Relaxed structures: R-3m PtCoO2(0001) on Fm-3m NaF(100)

15 cells of PtCoO2(0001) on 10 of NaF(100), with [5-720] along [01-2]; the film is strained by +2.1% and −1.7% in the plane and +0.1% along its normal. The learned potential PET-MAD placed the film on the substrate, for up to three pairs of terminations. DFT then relaxed up to 6 Å on each side of the interface, with the rest of the substrate held and the rest of the film rigid, and the same atoms of each slab alone.

The interface (30 Co, 80 F, 80 Na, 60 O and 30 Pt atoms), relaxed in r2SCAN+rVV10:
280
Lattice="3.2144 9.6432 0 -9.6432 3.2144 0 0 0 43.2" pbc="T T F"
Na -1.607 1.605 7.408
F -9.641 3.213 7.372
F -6.427 3.213 7.372
F -3.212 3.213 7.372
F 0.002 3.213 7.372
Na -8.035 4.819 7.408
Na -4.821 4.819 7.408
Na -1.607 4.819 7.408
F -6.427 6.427 7.372
F -3.212 6.427 7.372
F 0.002 6.427 7.372
Na -8.035 8.033 7.408
Na -4.821 8.033 7.408
Na -1.607 8.033 7.408
Na 1.608 8.033 7.408
F -6.427 9.641 7.372
F -3.212 9.641 7.372
F 0.002 9.641 7.372
Na -4.821 11.248 7.408
Na -1.607 11.248 7.408
F -4.814 1.611 9.688
F -1.6 1.611 9.688
Na -9.637 3.217 9.682
Na -6.423 3.217 9.682
Na -3.209 3.217 9.682
Na 0.006 3.217 9.682
F -8.028 4.825 9.688
F -4.814 4.825 9.688
F -1.6 4.825 9.688
Na -6.423 6.432 9.682
Na -3.209 6.432 9.682
Na 0.006 6.432 9.682
F -8.028 8.04 9.688
F -4.814 8.04 9.688
F -1.6 8.04 9.688
F 1.615 8.04 9.688
Na -6.423 9.646 9.682
Na -3.209 9.646 9.682
Na 0.006 9.646 9.682
F -4.814 11.254 9.688
F 0 0 11.977
Na -4.822 1.607 11.977
Na -1.607 1.607 11.977
F -6.429 3.214 11.977
F -3.214 3.214 11.977
F 0 3.214 11.977
Na -8.036 4.822 11.977
Na -4.822 4.822 11.977
Na -1.607 4.822 11.977
Na 1.607 4.822 11.977
F -6.429 6.429 11.977
F -3.214 6.429 11.977
F 0 6.429 11.977
Na -4.822 8.036 11.977
Na -1.607 8.036 11.977
Na 1.607 8.036 11.977
F -6.429 9.643 11.977
F -3.214 9.643 11.977
F 0 9.643 11.977
Na -4.822 11.25 11.977
Na 0 0 14.25
F -4.822 1.607 14.25
F -1.607 1.607 14.25
Na -6.429 3.214 14.25
Na -3.214 3.214 14.25
Na 0 3.214 14.25
F -8.036 4.822 14.25
F -4.822 4.822 14.25
F -1.607 4.822 14.25
F 1.607 4.822 14.25
Na -6.429 6.429 14.25
Na -3.214 6.429 14.25
Na 0 6.429 14.25
F -4.822 8.036 14.25
F -1.607 8.036 14.25
F 1.607 8.036 14.25
Na -6.429 9.643 14.25
Na -3.214 9.643 14.25
Na 0 9.643 14.25
F -4.822 11.25 14.25
F 0 0 16.523
Na -4.822 1.607 16.523
Na -1.607 1.607 16.523
F -6.429 3.214 16.523
F -3.214 3.214 16.523
F 0 3.214 16.523
Na -8.036 4.822 16.523
Na -4.822 4.822 16.523
Na -1.607 4.822 16.523
Na 1.607 4.822 16.523
F -6.429 6.429 16.523
F -3.214 6.429 16.523
F 0 6.429 16.523
Na -4.822 8.036 16.523
Na -1.607 8.036 16.523
Na 1.607 8.036 16.523
F -6.429 9.643 16.523
F -3.214 9.643 16.523
F 0 9.643 16.523
Na -4.822 11.25 16.523
F -1.584 1.601 18.815
Na -9.623 3.22 18.815
Na -6.422 3.2 18.81
Na -3.203 3.193 18.805
Na 0.019 3.213 18.814
F -8.008 4.822 18.806
F -4.82 4.817 18.774
F -1.605 4.816 18.769
Na -6.42 6.448 18.821
Na -3.209 6.441 18.787
Na 0.006 6.434 18.792
F -8.024 8.046 18.819
F 1.624 8.043 18.795
F -4.816 8.052 18.826
F -1.601 8.054 18.797
Na -6.42 9.644 18.835
Na -3.212 9.648 18.834
Na 0.012 9.653 18.82
F -4.819 11.245 18.829
F -1.607 11.242 18.819
Na -4.795 4.816 20.988
Na -1.599 4.825 20.998
F 0.034 6.434 21.044
F -3.223 6.459 21.032
Na 1.612 8.051 21.047
Na -1.56 1.585 21.119
F -3.185 3.134 21.087
F -9.604 3.213 21.12
F -6.408 3.16 21.117
F 0.045 3.2 21.098
Na -7.986 4.823 21.081
Na 1.606 4.862 21.122
F -6.423 6.508 21.138
Na -1.593 8.038 21.067
Na -4.789 8.051 21.141
F 0.007 9.687 21.129
Na -1.593 11.232 21.125
Na -4.815 11.263 21.125
F -6.379 9.639 21.203
F -3.235 9.685 21.205
F -4.763 4.811 23.081
F -1.488 4.759 23.102
F -8.059 4.81 23.246
F -1.704 8.038 23.219
F 1.654 8.089 23.174
Na -3.167 3.263 23.424
Na -3.091 6.28 23.426
Na -0.072 6.506 23.45
Na -9.596 3.203 23.531
Na 0.073 3.238 23.455
Na -6.359 3.331 23.483
Na -6.316 6.366 23.471
Na -0.004 9.486 23.559
Na -3.162 9.6 23.619
Na -6.476 9.833 23.614
F -1.487 11.144 23.943
F -4.565 11.285 23.939
F -1.645 1.406 23.956
F 1.586 5.099 23.984
F -4.996 8.283 23.96
Pt -1.656 1.11 26.132
Pt 1.505 5.509 26.139
Pt -1.391 5.833 26.131
Pt -4.131 6.064 26.114
Pt -5.254 8.553 26.137
Pt -1.313 10.964 26.128
Pt -4.173 11.186 26.134
Pt -0.21 3.395 26.205
Pt -2.893 3.649 26.163
Pt -5.615 3.877 26.166
Pt -8.456 4.154 26.195
Pt -6.867 6.266 26.209
Pt 0.174 8.083 26.181
Pt -2.452 8.331 26.2
Pt -6.905 11.354 26.181
O -1.601 1.008 28.134
O 1.434 5.694 28.138
O -5.411 8.695 28.13
O -1.177 10.874 28.124
O -3.967 11.096 28.122
O -8.451 4.008 28.235
O 0.124 8.286 28.238
O -2.644 8.493 28.212
O -6.725 11.294 28.218
O -0.074 3.35 28.29
O -2.876 3.576 28.285
O -5.664 3.784 28.269
O -1.365 5.92 28.267
O -4.143 6.142 28.279
O -6.944 6.355 28.288
Co 0.175 9.925 29.14
Co -2.607 10.143 29.13
Co -5.386 10.354 29.136
Co -1.537 2.633 29.194
Co -4.322 2.848 29.189
Co -7.108 3.063 29.174
Co -0.016 4.992 29.191
Co -2.811 5.209 29.221
Co -5.593 5.42 29.218
Co -8.388 5.637 29.217
Co 1.474 7.35 29.165
Co -1.306 7.562 29.195
Co -4.091 7.775 29.177
Co -6.87 7.989 29.163
Co 2.962 9.706 29.162
O -2.983 1.898 30.14
O -5.778 2.111 30.134
O 0.041 6.631 30.15
O 1.512 8.988 30.134
O -1.265 9.227 30.131
O -4.04 9.432 30.122
O -6.814 9.631 30.125
O -5.347 11.975 30.134
O -0.2 1.682 30.152
O 1.337 4.07 30.157
O -1.452 4.262 30.166
O -4.257 4.469 30.169
O -7.046 4.679 30.163
O -2.759 6.858 30.163
O -5.537 7.077 30.155
Pt -0.185 1.7 32.151
Pt -2.971 1.914 32.151
Pt -5.757 2.129 32.151
Pt 1.315 4.057 32.151
Pt -1.471 4.271 32.151
Pt -4.257 4.486 32.151
Pt -7.042 4.7 32.151
Pt 0.029 6.629 32.151
Pt -2.756 6.843 32.151
Pt -5.542 7.057 32.151
Pt 1.529 8.986 32.151
Pt -1.256 9.2 32.151
Pt -4.042 9.415 32.151
Pt -6.828 9.629 32.151
Pt -5.328 11.986 32.151
O -0.185 1.7 34.121
O -2.97 1.915 34.121
O -5.756 2.129 34.121
O 1.315 4.058 34.121
O -1.47 4.272 34.121
O -4.256 4.486 34.121
O -7.042 4.7 34.121
O 0.03 6.629 34.121
O -2.756 6.843 34.121
O -5.542 7.058 34.121
O 1.53 8.986 34.121
O -1.256 9.2 34.121
O -4.042 9.415 34.121
O -6.828 9.629 34.121
O -5.328 11.986 34.121
Co -1.63 0.979 35.116
Co -0.13 3.336 35.116
Co -2.916 3.551 35.116
Co -5.702 3.765 35.116
Co -8.488 3.979 35.116
Co 1.37 5.694 35.116
Co -1.416 5.908 35.116
Co -4.202 6.122 35.116
Co -6.987 6.336 35.116
Co 0.084 8.265 35.116
Co -2.702 8.479 35.116
Co -5.487 8.694 35.116
Co -1.202 10.837 35.116
Co -3.987 11.051 35.116
Co -6.773 11.265 35.116
O -1.569 2.617 35.985
O -4.355 2.831 35.985
O -7.141 3.046 35.985
O -0.069 4.974 35.985
O -2.855 5.189 35.985
O -5.641 5.403 35.985
O -8.427 5.617 35.985
O 1.431 7.331 35.985
O -1.355 7.546 35.985
O -4.141 7.76 35.985
O -6.927 7.974 35.985
O 2.931 9.689 35.985
O 0.145 9.903 35.985
O -2.641 10.117 35.985
O -5.427 10.332 35.985

The strained slab of R-3m PtCoO2(0001) alone (30 Co, 60 O and 30 Pt atoms), relaxed in r2SCAN+rVV10:
120
Lattice="3.2144 9.6432 0 -9.6432 3.2144 0 0 0 23.04" pbc="T T F"
Pt -1.458 0.988 6.628
Pt 0.042 3.345 6.628
Pt -2.744 3.56 6.628
Pt -5.529 3.774 6.628
Pt -8.315 3.988 6.628
Pt 1.542 5.703 6.628
Pt -1.243 5.917 6.628
Pt -4.029 6.131 6.628
Pt -6.815 6.345 6.628
Pt 0.257 8.274 6.628
Pt -2.529 8.488 6.628
Pt -5.315 8.703 6.628
Pt -1.029 10.846 6.628
Pt -3.815 11.06 6.628
Pt -6.601 11.274 6.628
O -1.456 0.988 8.668
O 0.044 3.345 8.668
O -2.741 3.559 8.668
O -5.527 3.774 8.668
O -8.313 3.988 8.668
O 1.544 5.702 8.668
O -1.241 5.917 8.668
O -4.027 6.131 8.669
O -6.813 6.345 8.668
O 0.258 8.274 8.668
O -2.527 8.488 8.668
O -5.313 8.702 8.668
O -1.027 10.845 8.668
O -3.813 11.06 8.669
O -6.599 11.274 8.668
Co -0.115 0.051 9.631
Co -1.4 2.623 9.631
Co -4.186 2.837 9.631
Co -6.972 3.051 9.631
Co 0.1 4.98 9.631
Co -2.686 5.194 9.631
Co -5.472 5.409 9.631
Co -8.258 5.623 9.631
Co 1.6 7.337 9.631
Co -1.186 7.552 9.631
Co -3.972 7.766 9.631
Co -6.758 7.98 9.631
Co 0.314 9.909 9.631
Co -2.472 10.123 9.631
Co -5.258 10.337 9.631
O -0.059 1.686 10.602
O -2.845 1.901 10.602
O -5.631 2.115 10.602
O -1.345 4.258 10.602
O -4.13 4.472 10.602
O -6.917 4.686 10.602
O 0.155 6.615 10.602
O -2.631 6.829 10.602
O -5.416 7.044 10.602
O -8.202 7.258 10.602
O 1.655 8.972 10.602
O -1.13 9.187 10.602
O -3.916 9.401 10.602
O -6.702 9.615 10.602
O -5.202 11.972 10.602
Pt -0.059 1.684 12.605
Pt -2.844 1.899 12.605
Pt -5.63 2.113 12.605
Pt -1.344 4.256 12.605
Pt -4.13 4.47 12.605
Pt -6.916 4.684 12.605
Pt 0.156 6.613 12.605
Pt -2.63 6.827 12.605
Pt -5.416 7.042 12.605
Pt -8.202 7.256 12.605
Pt 1.656 8.97 12.605
Pt -1.13 9.185 12.605
Pt -3.916 9.399 12.605
Pt -6.702 9.613 12.605
Pt -5.202 11.97 12.605
O -0.058 1.685 14.575
O -2.844 1.899 14.575
O -5.63 2.113 14.575
O -1.344 4.256 14.575
O -4.13 4.47 14.575
O -6.916 4.685 14.575
O 0.156 6.613 14.575
O -2.63 6.828 14.575
O -5.416 7.042 14.575
O -8.201 7.256 14.575
O 1.656 8.97 14.575
O -1.13 9.185 14.575
O -3.916 9.399 14.575
O -6.701 9.613 14.575
O -5.201 11.971 14.575
Co -1.504 0.963 15.57
Co -0.004 3.321 15.57
Co -2.79 3.535 15.57
Co -5.575 3.749 15.57
Co -8.361 3.963 15.57
Co 1.496 5.678 15.57
Co -1.29 5.892 15.57
Co -4.075 6.106 15.57
Co -6.861 6.321 15.57
Co 0.21 8.249 15.57
Co -2.575 8.464 15.57
Co -5.361 8.678 15.57
Co -1.075 10.821 15.57
Co -3.861 11.035 15.57
Co -6.647 11.249 15.57
O -1.443 2.601 16.439
O -4.229 2.816 16.439
O -7.015 3.03 16.439
O 0.057 4.959 16.439
O -2.729 5.173 16.439
O -5.515 5.387 16.439
O -8.3 5.601 16.439
O 1.557 7.316 16.439
O -1.229 7.53 16.439
O -4.015 7.744 16.439
O -6.8 7.959 16.439
O 3.057 9.673 16.439
O 0.271 9.887 16.439
O -2.514 10.102 16.439
O -5.3 10.316 16.439

The interface (30 Co, 80 F, 80 Na, 60 O and 30 Pt atoms), relaxed in r2SCAN+rVV10:
280
Lattice="3.2144 9.6432 0 -9.6432 3.2144 0 0 0 43.2" pbc="T T F"
F -9.641 3.213 7.33
F -6.427 3.213 7.33
F -3.212 3.213 7.33
F 0.002 3.213 7.33
F -6.427 6.427 7.33
F -3.212 6.427 7.33
F 0.002 6.427 7.33
F -6.427 9.641 7.33
F -3.212 9.641 7.33
F 0.002 9.641 7.33
Na -1.607 1.605 7.367
Na -8.035 4.819 7.367
Na -4.821 4.819 7.367
Na -1.607 4.819 7.367
Na -8.035 8.033 7.367
Na -4.821 8.033 7.367
Na -1.607 8.033 7.367
Na 1.608 8.033 7.367
Na -4.821 11.248 7.367
Na -1.607 11.248 7.367
F -4.814 1.611 9.647
F -1.6 1.611 9.647
Na -9.637 3.217 9.641
Na -6.423 3.217 9.641
Na -3.209 3.217 9.641
Na 0.006 3.217 9.641
F -8.028 4.825 9.647
F -4.814 4.825 9.647
F -1.6 4.825 9.647
Na -6.423 6.432 9.641
Na -3.209 6.432 9.641
Na 0.006 6.432 9.641
F -8.028 8.04 9.647
F -4.814 8.04 9.647
F -1.6 8.04 9.647
F 1.615 8.04 9.647
Na -6.423 9.646 9.641
Na -3.209 9.646 9.641
Na 0.006 9.646 9.641
F -4.814 11.254 9.647
F 0 0 11.935
Na -4.822 1.607 11.935
Na -1.607 1.607 11.935
F -6.429 3.214 11.935
F -3.214 3.214 11.935
F 0 3.214 11.935
Na -8.036 4.822 11.935
Na -4.822 4.822 11.935
Na -1.607 4.822 11.935
Na 1.607 4.822 11.935
F -6.429 6.429 11.935
F -3.214 6.429 11.935
F 0 6.429 11.935
Na -4.822 8.036 11.935
Na -1.607 8.036 11.935
Na 1.607 8.036 11.935
F -6.429 9.643 11.935
F -3.214 9.643 11.935
F 0 9.643 11.935
Na -4.822 11.25 11.935
Na 0 0 14.208
F -4.822 1.607 14.208
F -1.607 1.607 14.208
Na -6.429 3.214 14.208
Na -3.214 3.214 14.208
Na 0 3.214 14.208
F -8.036 4.822 14.208
F -4.822 4.822 14.208
F -1.607 4.822 14.208
F 1.607 4.822 14.208
Na -6.429 6.429 14.208
Na -3.214 6.429 14.208
Na 0 6.429 14.208
F -4.822 8.036 14.208
F -1.607 8.036 14.208
F 1.607 8.036 14.208
Na -6.429 9.643 14.208
Na -3.214 9.643 14.208
Na 0 9.643 14.208
F -4.822 11.25 14.208
F 0 0 16.481
Na -4.822 1.607 16.481
Na -1.607 1.607 16.481
F -6.429 3.214 16.481
F -3.214 3.214 16.481
F 0 3.214 16.481
Na -8.036 4.822 16.481
Na -4.822 4.822 16.481
Na -1.607 4.822 16.481
Na 1.607 4.822 16.481
F -6.429 6.429 16.481
F -3.214 6.429 16.481
F 0 6.429 16.481
Na -4.822 8.036 16.481
Na -1.607 8.036 16.481
Na 1.607 8.036 16.481
F -6.429 9.643 16.481
F -3.214 9.643 16.481
F 0 9.643 16.481
Na -4.822 11.25 16.481
F -4.82 1.608 18.785
F -1.606 1.608 18.787
Na -9.641 3.217 18.785
Na -6.427 3.217 18.785
Na -3.212 3.217 18.785
Na 0.002 3.216 18.786
F -8.034 4.823 18.787
F -4.82 4.823 18.787
F -1.605 4.823 18.786
Na -6.427 6.43 18.787
Na -3.212 6.43 18.786
Na 0.002 6.429 18.785
F -8.034 8.037 18.787
F -4.819 8.037 18.787
F -1.604 8.037 18.786
F 1.61 8.038 18.785
Na -6.427 9.643 18.784
Na -3.212 9.643 18.785
Na 0.002 9.644 18.785
F -4.819 11.252 18.785
Na -4.818 1.61 21.079
Na -1.603 1.612 21.086
F -9.639 3.217 21.097
F -6.426 3.216 21.096
F -3.213 3.217 21.096
F 0.002 3.217 21.096
Na -8.032 4.829 21.089
Na -4.818 4.828 21.09
Na -1.603 4.825 21.087
F -6.425 6.431 21.097
F -3.209 6.431 21.096
F 0.006 6.431 21.094
Na -8.032 8.035 21.089
Na -4.818 8.034 21.089
Na -1.603 8.035 21.086
Na 1.612 8.037 21.079
F -6.423 9.646 21.095
F -3.21 9.646 21.096
F 0.004 9.646 21.097
Na -4.817 11.253 21.078
F -4.81 1.613 23.359
F -1.595 1.616 23.366
Na -9.634 3.232 23.422
Na -6.421 3.237 23.419
Na -3.208 3.233 23.426
Na 0.005 3.226 23.435
F -8.028 4.83 23.367
F -4.818 4.829 23.369
F -1.602 4.827 23.361
Na -6.424 6.434 23.448
Na -3.21 6.429 23.439
Na 0.004 6.421 23.426
F -8.03 8.038 23.366
F -4.818 8.035 23.364
F -1.607 8.035 23.364
F 1.607 8.036 23.357
Na -6.426 9.628 23.419
Na -3.212 9.629 23.421
Na 0.006 9.644 23.423
F -4.816 11.254 23.36
O -0.911 3.571 25.942
O -3.696 3.782 25.939
O -6.486 3.994 25.939
O -9.279 4.21 25.947
O 0.578 5.945 25.936
O -2.208 6.156 25.94
O -4.991 6.366 25.944
O -7.772 6.575 25.944
O -3.485 8.732 25.941
O -6.276 8.946 25.935
O -2.424 1.213 25.965
O 2.087 8.298 25.975
O -0.696 8.516 25.957
O -1.993 11.075 25.981
O -4.775 11.294 25.985
Co 0.433 2.64 26.838
Co -2.352 2.857 26.842
Co -5.138 3.074 26.844
Co -7.927 3.289 26.847
Co -0.859 5.215 26.83
Co -3.644 5.428 26.832
Co -6.427 5.64 26.835
Co 0.643 7.574 26.845
Co -2.142 7.79 26.836
Co -4.929 8.004 26.83
Co -7.716 8.217 26.829
Co 2.142 9.932 26.851
Co -0.645 10.145 26.855
Co -3.431 10.358 26.855
Co -6.215 10.572 26.852
O -1.01 1.922 27.842
O -3.797 2.14 27.845
O -6.585 2.356 27.847
O 0.482 4.279 27.829
O -2.303 4.492 27.833
O -5.086 4.706 27.836
O -7.87 4.92 27.839
O 1.981 6.63 27.84
O -0.804 6.848 27.834
O -3.589 7.064 27.83
O -6.375 7.279 27.828
O 0.693 9.208 27.848
O -2.093 9.418 27.848
O -4.878 9.63 27.845
O -6.16 12.212 27.848
Pt -1.008 1.925 29.821
Pt -3.794 2.14 29.822
Pt -6.581 2.355 29.823
Pt 0.489 4.281 29.814
Pt -2.296 4.496 29.816
Pt -5.081 4.71 29.818
Pt -7.866 4.924 29.819
Pt 1.988 6.637 29.82
Pt -0.797 6.852 29.817
Pt -3.583 7.067 29.815
Pt -6.368 7.281 29.814
Pt 0.702 9.211 29.824
Pt -2.084 9.424 29.824
Pt -4.87 9.637 29.823
Pt -6.154 12.212 29.824
O -1.007 1.926 31.824
O -3.793 2.14 31.824
O -6.579 2.354 31.824
O 0.493 4.283 31.824
O -2.293 4.497 31.824
O -5.079 4.712 31.824
O -7.865 4.926 31.824
O 1.993 6.64 31.824
O -0.793 6.855 31.824
O -3.579 7.069 31.824
O -6.364 7.283 31.824
O 0.707 9.212 31.824
O -2.079 9.426 31.824
O -4.864 9.64 31.824
O -6.15 12.212 31.824
Co -2.453 1.203 32.783
Co -0.953 3.56 32.783
Co -3.738 3.775 32.783
Co -6.524 3.989 32.783
Co -9.31 4.203 32.783
Co 0.547 5.918 32.783
Co -2.239 6.132 32.783
Co -5.024 6.346 32.783
Co -7.81 6.561 32.783
Co 2.047 8.275 32.783
Co -0.738 8.489 32.783
Co -3.524 8.703 32.783
Co -6.31 8.918 32.783
Co -2.024 11.061 32.783
Co -4.81 11.275 32.783
O 0.39 2.625 33.718
O -2.396 2.839 33.718
O -5.182 3.053 33.718
O -7.967 3.268 33.718
O -0.896 5.196 33.718
O -3.681 5.411 33.718
O -6.467 5.625 33.718
O 0.604 7.553 33.718
O -2.182 7.768 33.718
O -4.967 7.982 33.718
O -7.753 8.196 33.718
O 2.104 9.911 33.718
O -0.681 10.125 33.718
O -3.467 10.339 33.718
O -6.253 10.554 33.718
Pt 0.397 2.648 35.819
Pt -2.388 2.862 35.819
Pt -5.174 3.077 35.819
Pt -7.96 3.291 35.819
Pt -0.888 5.22 35.819
Pt -3.674 5.434 35.819
Pt -6.46 5.648 35.819
Pt 0.612 7.577 35.819
Pt -2.174 7.791 35.819
Pt -4.96 8.005 35.819
Pt -7.746 8.22 35.819
Pt 2.112 9.934 35.819
Pt -0.674 10.148 35.819
Pt -3.46 10.363 35.819
Pt -6.246 10.577 35.819

The strained slab of R-3m PtCoO2(0001) alone (30 Co, 60 O and 30 Pt atoms), relaxed in r2SCAN+rVV10:
120
Lattice="3.2144 9.6432 0 -9.6432 3.2144 0 0 0 23.04" pbc="T T F"
O -2.418 1.22 6.579
O -0.918 3.577 6.579
O -3.704 3.791 6.579
O -6.49 4.005 6.579
O -9.276 4.22 6.579
O 0.581 5.934 6.579
O -2.204 6.148 6.579
O -4.99 6.363 6.579
O -7.776 6.577 6.579
O 2.082 8.291 6.579
O -0.704 8.506 6.579
O -3.49 8.72 6.579
O -6.276 8.934 6.579
O -1.99 11.077 6.579
O -4.776 11.292 6.579
Co 0.428 2.643 7.461
Co -2.358 2.857 7.461
Co -5.144 3.071 7.461
Co -7.93 3.286 7.461
Co -0.858 5.214 7.461
Co -3.644 5.429 7.461
Co -6.429 5.643 7.461
Co 0.642 7.572 7.461
Co -2.144 7.786 7.461
Co -4.929 8 7.461
Co -7.715 8.215 7.461
Co 2.142 9.929 7.461
Co -0.643 10.143 7.461
Co -3.429 10.357 7.461
Co -6.215 10.572 7.461
O -1.019 1.919 8.462
O -3.804 2.134 8.462
O -6.591 2.348 8.462
O 0.481 4.277 8.462
O -2.305 4.491 8.462
O -5.09 4.705 8.462
O -7.876 4.92 8.462
O 1.982 6.634 8.462
O -0.804 6.848 8.462
O -3.59 7.063 8.462
O -6.376 7.277 8.462
O 0.696 9.206 8.462
O -2.09 9.42 8.462
O -4.876 9.634 8.462
O -6.162 12.206 8.462
Pt -1.015 1.92 10.441
Pt -3.801 2.134 10.441
Pt -6.587 2.349 10.441
Pt 0.485 4.277 10.441
Pt -2.301 4.492 10.441
Pt -5.086 4.706 10.441
Pt -7.872 4.92 10.441
Pt 1.985 6.635 10.441
Pt -0.801 6.849 10.441
Pt -3.586 7.063 10.441
Pt -6.372 7.277 10.441
Pt 0.699 9.206 10.441
Pt -2.086 9.42 10.441
Pt -4.872 9.635 10.441
Pt -6.158 12.206 10.441
O -1.015 1.92 12.445
O -3.8 2.134 12.445
O -6.586 2.349 12.445
O 0.486 4.277 12.445
O -2.3 4.492 12.445
O -5.086 4.706 12.445
O -7.872 4.92 12.445
O 1.986 6.634 12.445
O -0.8 6.849 12.445
O -3.586 7.063 12.445
O -6.372 7.277 12.445
O 0.7 9.206 12.445
O -2.086 9.42 12.445
O -4.872 9.635 12.445
O -6.158 12.206 12.445
Co 0.326 0.983 13.405
Co -2.46 1.198 13.405
Co -0.96 3.555 13.405
Co -3.746 3.769 13.405
Co -6.532 3.983 13.405
Co 0.54 5.912 13.405
Co -2.246 6.126 13.405
Co -5.032 6.34 13.405
Co -7.818 6.555 13.405
Co 2.04 8.269 13.405
Co -0.746 8.483 13.405
Co -3.532 8.698 13.405
Co -6.317 8.912 13.405
Co -2.032 11.055 13.405
Co -4.817 11.269 13.405
O 0.383 2.619 14.339
O -2.403 2.833 14.339
O -5.189 3.048 14.339
O -7.975 3.262 14.339
O -0.903 5.191 14.339
O -3.689 5.405 14.339
O -6.475 5.619 14.339
O 0.597 7.548 14.339
O -2.189 7.762 14.339
O -4.975 7.976 14.339
O -7.761 8.191 14.339
O 2.097 9.905 14.339
O -0.689 10.119 14.339
O -3.475 10.334 14.339
O -6.26 10.548 14.339
Pt 0.39 2.642 16.44
Pt -2.396 2.857 16.44
Pt -5.181 3.071 16.44
Pt -7.967 3.285 16.44
Pt -0.896 5.214 16.44
Pt -3.681 5.428 16.44
Pt -6.467 5.642 16.44
Pt 0.604 7.571 16.44
Pt -2.181 7.785 16.44
Pt -4.967 8 16.44
Pt -7.753 8.214 16.44
Pt 2.104 9.928 16.44
Pt -0.681 10.142 16.44
Pt -3.467 10.357 16.44
Pt -6.253 10.571 16.44
